Relaxed surfaces of RuIrGa2 (P4/mmm)

Miller indices refer to the conventional cell with roughly a = 4.2 Å, c = 3.0 Å. A slab's termination, or an adsorbate's site, needn't be the most stable one. Unless it was free, the lattice is the bulk crystal's, which may come from another functional.

A (100) slab (4 Ga, 2 Ir and 2 Ru atoms), relaxed in RPBE with the first 4 atoms held:
8
Lattice="3.0644 0 0 0 4.3167 0 0 0 20.895" pbc="T T F"
Ga 1.532 2.158 5.811
Ru 0 0 6.037
Ga 1.532 0 8.118
Ir 0 2.158 8.118
Ru 0 0 10.217
Ga 1.532 2.158 10.25
Ir 0 2.158 12.328
Ga 1.532 0 12.536

A (100) slab with H added as an adsorbate (16 Ga, 1 H, 8 Ir and 8 Ru atoms), relaxed in RPBE with the first 16 atoms held:
33
Lattice="6.1287 4.3167 0 -6.1287 4.3167 0 0 0 20.895" pbc="T T F"
Ga -1.532 2.158 5.811
Ga 1.532 2.158 5.811
Ga -1.532 6.475 5.811
Ga 1.532 6.475 5.811
Ru 0 0 6.037
Ru -3.064 4.317 6.037
Ru 0 4.317 6.037
Ru 3.064 4.317 6.037
Ir -3.064 2.158 8.118
Ir 0 2.158 8.118
Ir 3.064 2.158 8.118
Ga -4.597 4.317 8.118
Ga -1.532 4.317 8.118
Ga 1.532 4.317 8.118
Ga 4.597 4.317 8.118
Ir 0 6.475 8.118
Ru 0 0.028 10.213
Ru -3.065 4.314 10.229
Ru 0 4.284 10.213
Ru 3.065 4.314 10.229
Ga -1.528 6.472 10.24
Ga 1.528 6.472 10.24
Ga -1.534 2.155 10.264
Ga 1.534 2.155 10.264
Ir -3.03 6.47 12.324
Ir 0 6.47 12.302
Ir 3.03 6.47 12.323
Ir 0.001 2.153 12.442
Ga -4.607 4.325 12.526
Ga -1.52 4.297 12.525
Ga 1.521 4.298 12.525
Ga 4.609 4.325 12.526
H 0.001 2.149 14.052

A (100) slab with H added as an adsorbate (16 Ga, 1 H, 8 Ir and 8 Ru atoms), relaxed in RPBE with the first 16 atoms held:
33
Lattice="6.1287 4.3167 0 -6.1287 4.3167 0 0 0 20.895" pbc="T T F"
Ga -4.597 4.317 5.821
Ga -1.532 4.317 5.821
Ga 1.532 4.317 5.821
Ga 4.597 4.317 5.821
Ir -3.064 2.158 6.034
Ir 0 2.158 6.034
Ir 3.064 2.158 6.034
Ir 0 6.475 6.034
Ru 0 0 8.118
Ga -1.532 2.158 8.118
Ga 1.532 2.158 8.118
Ru -3.064 4.317 8.118
Ru 0 4.317 8.118
Ru 3.064 4.317 8.118
Ga -1.532 6.475 8.118
Ga 1.532 6.475 8.118
Ir -3.062 2.16 10.219
Ir -0.001 2.152 10.22
Ga -1.543 4.315 10.243
Ga 4.608 4.315 10.243
Ir -3.063 6.468 10.22
Ir -0.002 6.477 10.219
Ga -4.597 4.313 10.263
Ga 1.532 4.316 10.251
Ru -0.049 4.314 12.315
Ru 3.113 4.314 12.315
Ru -6.091 4.31 12.373
Ru -3.102 4.31 12.373
Ga 1.532 2.234 12.497
Ga 1.532 6.399 12.503
Ga -1.531 2.155 12.566
Ga -1.533 6.472 12.566
H -4.597 4.378 13.392

A (100) slab with S added as an adsorbate (16 Ga, 8 Ir, 8 Ru and 1 S atoms), relaxed in RPBE with the first 16 atoms held:
33
Lattice="6.1287 4.3167 0 -6.1287 4.3167 0 0 0 20.895" pbc="T T F"
Ga -4.597 4.317 5.821
Ga -1.532 4.317 5.821
Ga 1.532 4.317 5.821
Ga 4.597 4.317 5.821
Ir -3.064 2.158 6.034
Ir 0 2.158 6.034
Ir 3.064 2.158 6.034
Ir 0 6.475 6.034
Ru 0 0 8.118
Ga -1.532 2.158 8.118
Ga 1.532 2.158 8.118
Ru -3.064 4.317 8.118
Ru 0 4.317 8.118
Ru 3.064 4.317 8.118
Ga -1.532 6.475 8.118
Ga 1.532 6.475 8.118
Ir -3.058 2.183 10.21
Ga -1.524 4.317 10.194
Ga 1.532 4.33 10.239
Ga 4.589 4.317 10.194
Ir -0.007 6.5 10.21
Ir 0.028 2.127 10.286
Ga -4.597 4.305 10.275
Ir -3.093 6.443 10.286
Ru -0.105 4.382 12.286
Ru 3.169 4.382 12.286
Ru -3.051 4.221 12.397
Ru -0.014 8.537 12.397
Ga 1.532 6.369 12.501
Ga -1.487 2.17 12.575
Ga 1.532 2.466 12.594
Ga -1.578 6.487 12.575
S -4.597 4.872 13.98

A (100) slab with S added as an adsorbate (16 Ga, 8 Ir, 8 Ru and 1 S atoms), relaxed in RPBE with the first 16 atoms held:
33
Lattice="6.1287 4.3167 0 -6.1287 4.3167 0 0 0 20.895" pbc="T T F"
Ga -4.597 4.317 5.821
Ga -1.532 4.317 5.821
Ga 1.532 4.317 5.821
Ga 4.597 4.317 5.821
Ir -3.064 2.158 6.034
Ir 0 2.158 6.034
Ir 3.064 2.158 6.034
Ir 0 6.475 6.034
Ru 0 0 8.118
Ga -1.532 2.158 8.118
Ga 1.532 2.158 8.118
Ru -3.064 4.317 8.118
Ru 0 4.317 8.118
Ru 3.064 4.317 8.118
Ga -1.532 6.475 8.118
Ga 1.532 6.475 8.118
Ir -0.001 2.123 10.237
Ir -3.063 2.193 10.237
Ga -1.519 4.317 10.208
Ga 1.532 4.317 10.231
Ga 4.583 4.317 10.208
Ir -3.063 6.44 10.237
Ir -0.001 6.51 10.237
Ga -4.597 4.317 10.281
Ru -0.073 4.317 12.292
Ru 3.137 4.317 12.292
Ru -6.102 4.317 12.436
Ru -3.091 4.317 12.436
Ga 1.532 2.306 12.489
Ga 1.532 6.327 12.489
Ga -1.532 2.158 12.592
Ga -1.532 6.475 12.592
S -4.597 4.317 14.118

A (111) slab (8 Ga, 4 Ir and 4 Ru atoms), relaxed in RPBE:
16
Lattice="5.2938 0 0 1.7738 4.9877 0 0 0 20.9077" pbc="T T F"
Ga 4.384 1.253 7.096
Ga 2.649 3.711 7.096
Ir 1.731 1.222 7.298
Ru 5.304 3.743 7.289
Ru 3.536 2.496 9.43
Ga 6.17 2.472 9.363
Ga 4.397 4.985 9.363
Ir 7.031 4.962 9.42
Ru 1.73 1.221 11.477
Ga 4.389 1.244 11.545
Ga 2.643 3.719 11.545
Ir 5.303 3.742 11.487
Ir 3.535 2.495 13.609
Ru 7.029 4.961 13.619
Ga 2.617 0.005 13.811
Ga 0.882 2.464 13.811

A (111) slab with H added as an adsorbate (16 Ga, 1 H, 8 Ir and 8 Ru atoms), relaxed in RPBE with the first 16 atoms held:
33
Lattice="-3.5199 4.9877 0 -7.0676 -4.9877 0 0 0 20.9077" pbc="T T F"
Ga -4.418 -1.277 5.846
Ga -6.203 1.253 5.846
Ga -0.91 1.253 5.846
Ga -2.644 3.711 5.846
Ir -5.337 -3.766 6.048
Ru -7.057 -1.244 6.039
Ru -1.763 -1.244 6.039
Ir -3.563 1.222 6.048
Ga -6.191 -2.516 8.113
Ga -7.965 -0.002 8.113
Ga -2.671 -0.002 8.113
Ga -4.417 2.472 8.113
Ru -8.825 -2.492 8.18
Ru -3.531 -2.492 8.18
Ir -5.331 -0.026 8.17
Ir -0.037 -0.026 8.17
Ru -5.329 -3.761 10.234
Ir -7.065 -1.25 10.24
Ir -1.805 -1.274 10.244
Ru -3.573 1.214 10.232
Ga -4.435 -1.27 10.314
Ga -6.203 1.235 10.314
Ga -0.914 1.232 10.291
Ga -2.665 3.713 10.291
Ru -5.343 -0.034 12.371
Ru -0.03 -0.021 12.351
Ir -1.766 2.489 12.356
Ir -3.518 -2.483 12.481
Ga -6.186 -2.535 12.56
Ga -7.982 0.008 12.56
Ga -2.672 0.006 12.57
Ga -4.409 2.469 12.57
H -7.213 2.38 14.075

A (111) slab with H added as an adsorbate (16 Ga, 1 H, 8 Ir and 8 Ru atoms), relaxed in RPBE with the first 16 atoms held:
33
Lattice="-3.5199 4.9877 0 -7.0676 -4.9877 0 0 0 20.9077" pbc="T T F"
Ga -4.418 -1.277 5.846
Ga -6.203 1.253 5.846
Ga -0.91 1.253 5.846
Ga -2.644 3.711 5.846
Ir -5.337 -3.766 6.048
Ru -7.057 -1.244 6.039
Ru -1.763 -1.244 6.039
Ir -3.563 1.222 6.048
Ga -6.191 -2.516 8.113
Ga -7.965 -0.002 8.113
Ga -2.671 -0.002 8.113
Ga -4.417 2.472 8.113
Ru -8.825 -2.492 8.18
Ru -3.531 -2.492 8.18
Ir -5.331 -0.026 8.17
Ir -0.037 -0.026 8.17
Ru -5.34 -3.768 10.225
Ir -7.059 -1.245 10.246
Ir -1.753 -1.237 10.232
Ru -3.563 1.221 10.235
Ga -4.42 -1.267 10.301
Ga -6.195 1.248 10.301
Ga -0.911 1.257 10.291
Ga -2.641 3.708 10.291
Ir -3.537 -2.496 12.358
Ru -5.338 -0.031 12.376
Ru -0.026 -0.018 12.382
Ir -1.764 2.492 12.351
Ga -6.185 -2.538 12.601
Ga -7.984 0.011 12.601
Ga -2.665 -0.003 12.6
Ga -4.416 2.478 12.6
H -6.954 -4.908 13.997

A (111) slab with S added as an adsorbate (16 Ga, 8 Ir, 8 Ru and 1 S atoms), relaxed in RPBE with the first 16 atoms held:
33
Lattice="-3.5199 4.9877 0 -7.0676 -4.9877 0 0 0 20.9077" pbc="T T F"
Ga -4.418 -1.277 5.846
Ga -6.203 1.253 5.846
Ga -0.91 1.253 5.846
Ga -2.644 3.711 5.846
Ir -5.337 -3.766 6.048
Ru -7.057 -1.244 6.039
Ru -1.763 -1.244 6.039
Ir -3.563 1.222 6.048
Ga -6.191 -2.516 8.113
Ga -7.965 -0.002 8.113
Ga -2.671 -0.002 8.113
Ga -4.417 2.472 8.113
Ru -8.825 -2.492 8.18
Ru -3.531 -2.492 8.18
Ir -5.331 -0.026 8.17
Ir -0.037 -0.026 8.17
Ga -4.439 -1.273 10.246
Ru -3.548 1.224 10.228
Ir -5.262 3.749 10.237
Ir -7.102 -1.243 10.305
Ru -8.876 1.186 10.281
Ga -0.91 1.248 10.264
Ga -6.195 1.252 10.28
Ga -2.65 3.697 10.335
Ir -3.557 -2.396 12.321
Ru -5.262 -0.06 12.337
Ru -0.098 -0.064 12.45
Ir -1.833 2.345 12.457
Ga -4.506 2.396 12.491
Ga -6.208 -2.522 12.552
Ga -7.759 0.177 12.607
Ga -2.674 -0.028 12.67
S -9.231 -0.938 14.047
